Relaxed structures: RbNaMgO2

The outermost plane of Rb on both faces of a (001) film of RbNaMgO2 was replaced by K, Cs or Tl. The film has 20 atoms in its cell. They relaxed, at the in-plane lattice that an earlier step gave it.

A (001) film of RbNaMgO2, about 9 Å thick (on the ordered crystal's own axes), relaxed in PBEsol:
20
Lattice="6.0704 -0.0013 0 -2.2482 5.6388 0 0 0 21.2197" pbc="T T F"
Rb 3.334 3.3 6.556
O 0.069 3.057 6.732
Na 0.472 5.167 7.075
Mg 0.09 1.312 7.368
O 4.755 0.065 7.784
O 1.38 0.635 8.684
Na 3.53 1.395 9.368
Mg 3.597 5.263 9.418
Rb 0.669 3.481 9.503
O 3.81 3.482 10.199
O 4.821 0.293 11.021
Rb 1.891 0.295 11.717
Mg 2.785 4.15 11.802
Na 5.1 2.38 11.852
O 1.181 3.142 12.535
O 3.875 3.71 13.436
Mg 2.471 2.464 13.852
Na -0.16 4.248 14.145
O 2.492 0.719 14.488
Rb 5.297 0.475 14.664

A (001) film of RbNaMgO2, about 9 Å thick (on the ordered crystal's own axes), with K for the outermost Rb, relaxed in PBEsol:
20
Lattice="6.0704 -0.0013 0 -2.2482 5.6388 0 0 0 21.0999" pbc="T T F"
K 3.38 3.379 6.632
O -0.134 3.08 6.732
Na 0.436 5.168 7.011
Mg 0.02 1.318 7.304
O 4.742 0.004 7.724
O 1.349 0.681 8.606
Na 3.522 1.394 9.307
Rb 0.669 3.479 9.434
Mg 3.599 5.265 9.361
O 3.82 3.484 10.144
O 4.81 0.29 10.956
Rb 1.892 0.298 11.666
Mg 2.783 4.148 11.738
Na 5.109 2.381 11.793
O 1.211 3.095 12.494
O 3.889 3.77 13.376
Mg 2.54 2.458 13.796
Na -0.124 4.247 14.089
O 2.695 0.696 14.368
K 5.251 0.396 14.468

A (001) film of RbNaMgO2, about 9 Å thick (on the ordered crystal's own axes), with Cs for the outermost Rb, relaxed in PBEsol:
20
Lattice="6.0704 -0.0013 0 -2.2482 5.6388 0 0 0 21.0999" pbc="T T F"
Cs 3.305 3.286 6.246
O 0.185 3.041 6.624
Na 0.481 5.159 7.049
Mg 0.125 1.318 7.316
O 4.766 0.096 7.709
O 1.388 0.616 8.642
Na 3.541 1.421 9.286
Mg 3.588 5.251 9.347
Rb 0.672 3.471 9.474
O 3.828 3.488 10.159
O 4.802 0.287 10.941
Rb 1.889 0.305 11.626
Na 5.089 2.353 11.814
Mg 2.794 4.162 11.753
O 1.172 3.16 12.458
O 3.865 3.679 13.391
Mg 2.435 2.458 13.784
Na -0.169 4.256 14.051
O 2.375 0.735 14.476
Cs 5.325 0.489 14.854

A (001) film of RbNaMgO2, about 9 Å thick (on the ordered crystal's own axes), with Tl for the outermost Rb, relaxed in PBEsol:
20
Lattice="6.0704 -0.0013 0 -2.2482 5.6388 0 0 0 21.0999" pbc="T T F"
Tl 3.227 3.272 6.31
Na 0.363 4.948 7.113
O -0.799 2.94 7.207
Mg -0.073 1.184 7.282
O 2.625 5.237 7.526
O 1.316 0.657 8.547
Na 3.647 1.588 9.137
Mg 3.635 5.059 9.285
Rb 0.614 3.289 9.651
O 3.879 3.48 10.411
O 4.751 0.295 10.689
Rb 1.946 0.488 11.449
Mg 2.748 4.354 11.815
Na 4.984 2.187 11.962
O 1.244 3.119 12.553
O 3.758 4.177 13.573
Mg 2.634 2.592 13.817
O 3.36 0.836 13.893
Na -0.051 4.467 13.987
Tl 5.404 0.503 14.79
